Relaxed structures from a DFT study of the aqueous cleavage of the Si-O bond of Si(OSiH3)(OH)2-OSiH3 (a cluster model of SiO2) by water (helped by acetic acid); 3 further explicit waters

They can include metastable forms and fragments. Learned potentials proposed many of the starting structures.

The reactants' complex (2 C, 20 H, 10 O and 3 Si atoms, singlet), relaxed in B3LYP-D4 in a continuum of water:
35
pbc="F F F"
O 0.238 0.81 -0.825
Si 1.641 0.22 -0.217
O 1.577 -1.407 -0.073
O 2.891 0.55 -1.191
Si 3.537 0.633 -2.704
O 1.879 0.954 1.202
Si 1.49 1.323 2.759
O -0.438 -2.196 1.457
C -3.076 1.748 2.569
C -2.279 1.065 1.501
O -1.484 1.871 0.829
O -2.341 -0.147 1.28
O -2.883 -1.43 -1.176
O 1.067 -2.595 -2.567
O -0.827 -0.564 -2.765
H -0.181 0.317 -1.607
H 1.353 -2.279 -1.681
H 2.575 1.284 -3.625
H 4.782 1.43 -2.624
H 3.843 -0.733 -3.19
H 1.193 2.771 2.85
H 0.307 0.54 3.187
H 2.647 0.994 3.622
H -0.178 -2.248 2.389
H 0.845 -1.763 0.51
H -3.861 1.084 2.948
H -3.508 2.684 2.185
H -2.391 2.012 3.392
H -0.898 1.388 0.16
H -3.774 -1.15 -1.435
H -2.7 -0.953 -0.339
H -0.2 -1.322 -2.827
H 1.852 -2.508 -3.129
H -1.612 -0.918 -2.279
H -1.09 -1.465 1.415

The products' complex (2 C, 20 H, 10 O and 3 Si atoms, singlet), relaxed in B3LYP-D4 in a continuum of water:
35
pbc="F F F"
O 2.891 -0.881 2.124
Si 1.517 -0.315 1.445
O 1.714 1.28 1.151
O 0.209 -0.518 2.381
Si -0.856 -1.521 3.143
O -0.594 2.377 0.405
Si -2.078 1.956 1.014
O 0.056 1.927 -2.096
C -3.128 -1.707 -1.895
C -1.691 -1.355 -1.647
O -1.027 -0.632 -2.388
O -1.199 -1.885 -0.542
O 1.255 -1.197 0.096
O 2.755 1.79 -1.402
O 2.838 -0.877 -1.981
H 3.289 -0.395 2.862
H 3.418 2.489 -1.511
H -0.595 -1.474 4.6
H -2.23 -1.05 2.866
H -0.687 -2.908 2.649
H -2.478 0.604 0.557
H -3.114 2.93 0.582
H -1.957 1.983 2.488
H 2.565 1.733 -0.44
H 0.871 1.775 0.952
H -3.435 -1.39 -2.898
H -3.745 -1.191 -1.141
H -3.284 -2.788 -1.765
H -0.221 0.995 -2.222
H -0.247 -1.6 -0.377
H 1.882 -1.127 -0.688
H 3.717 -1.269 -1.864
H 1.033 1.898 -1.986
H 2.971 0.097 -1.89
H -0.413 2.247 -0.579

An intermediate (2 C, 20 H, 10 O and 3 Si atoms, singlet), relaxed in B3LYP-D4 in a continuum of water:
35
pbc="F F F"
O 1.632 -0.975 -0.986
Si 0.366 -1.436 -0.035
O 0.123 -0.679 1.445
O 1.171 -2.796 0.63
Si 2.601 -3.55 0.416
O -0.904 -2.306 -0.663
Si -1.284 -3.906 -0.579
O -3.275 0.17 -0.141
C 0.767 4.847 0.196
C 0.116 3.514 0.418
O -0.707 3.472 1.436
O 0.342 2.532 -0.298
O 1.769 1.413 -2.387
O -1.753 1.204 2.002
O -0.639 0.104 -0.778
H 1.596 -0.146 -1.516
H 0.503 -1.174 2.186
H 2.809 -3.965 -0.997
H 2.609 -4.769 1.264
H 3.747 -2.693 0.822
H -0.24 -4.754 -1.205
H -1.497 -4.345 0.821
H -2.551 -4.08 -1.331
H -3.724 -0.68 -0.003
H -3.858 0.676 -0.729
H 1.41 4.821 -0.69
H -0.01 5.618 0.08
H 1.361 5.11 1.086
H -1.117 2.536 1.596
H 2.699 1.679 -2.459
H 1.384 2.009 -1.71
H -1.053 0.516 1.868
H -2.438 0.956 1.347
H -1.614 0.068 -0.61
H -0.339 1.008 -0.496

An intermediate (2 C, 20 H, 10 O and 3 Si atoms, singlet), relaxed in B3LYP-D4 in a continuum of water:
35
pbc="F F F"
O 0.098 -0.346 0.497
Si -0.885 1.032 0.478
O -1.606 1.633 -0.916
O -1.136 1.816 1.94
Si -0.239 2.684 3.003
O -2.296 -0.006 0.788
Si -3.097 -0.214 2.203
O -2.795 -1.839 -1.128
C 3.891 0.102 -2.68
C 2.855 0.365 -1.629
O 2.422 1.597 -1.574
O 2.423 -0.521 -0.876
O 0.575 2.013 0.114
O -0.562 -2.664 -0.138
O 1.448 -2.971 -1.739
H 1.002 -0.274 0.108
H -2.51 1.308 -1.033
H 1.016 1.974 3.36
H -1.055 2.86 4.229
H 0.104 4.025 2.465
H -2.196 -0.583 3.326
H -3.891 0.976 2.602
H -4.047 -1.34 1.995
H -2.741 -1.111 -0.45
H -1.445 -2.521 -0.624
H 4.327 -0.896 -2.553
H 3.409 0.169 -3.669
H 4.673 0.874 -2.641
H 1.661 1.723 -0.87
H -3.594 -2.342 -0.911
H 0.361 2.939 -0.07
H -0.316 -1.697 0.204
H 0.172 -2.884 -0.81
H 2.026 -3.718 -1.517
H 1.951 -2.164 -1.482

An intermediate (2 C, 20 H, 10 O and 3 Si atoms, singlet), relaxed in B3LYP-D4 in a continuum of water:
35
pbc="F F F"
O 0.297 -0.828 -0.246
Si -0.511 0.576 0.097
O -1.613 1.222 -0.987
O -0.551 1.129 1.665
Si 0.453 1.923 2.703
O -1.97 -0.529 0.685
Si -2.573 -0.536 2.26
O -3.039 -2.084 -0.979
C 5.234 -0.188 -0.557
C 3.749 0.022 -0.568
O 3.373 1.237 -0.224
O 2.941 -0.858 -0.872
O 0.824 1.587 -0.415
O -0.583 -2.943 -1.756
O -3.677 0.123 -2.452
H 1.243 -0.744 -0.52
H -1.222 1.861 -1.601
H 1.754 1.221 2.809
H -0.215 1.938 4.024
H 0.683 3.316 2.249
H -3.152 0.773 2.619
H -3.652 -1.552 2.217
H -1.543 -0.962 3.228
H -3.374 -1.415 -1.625
H -2.24 -2.491 -1.4
H 5.701 0.496 -1.283
H 5.633 0.068 0.437
H 5.479 -1.226 -0.808
H 2.358 1.347 -0.281
H -2.413 -1.189 -0.002
H 0.671 2.543 -0.41
H -0.222 -2.185 -1.234
H -0.332 -2.759 -2.674
H -4.519 0.525 -2.19
H -2.992 0.581 -1.908
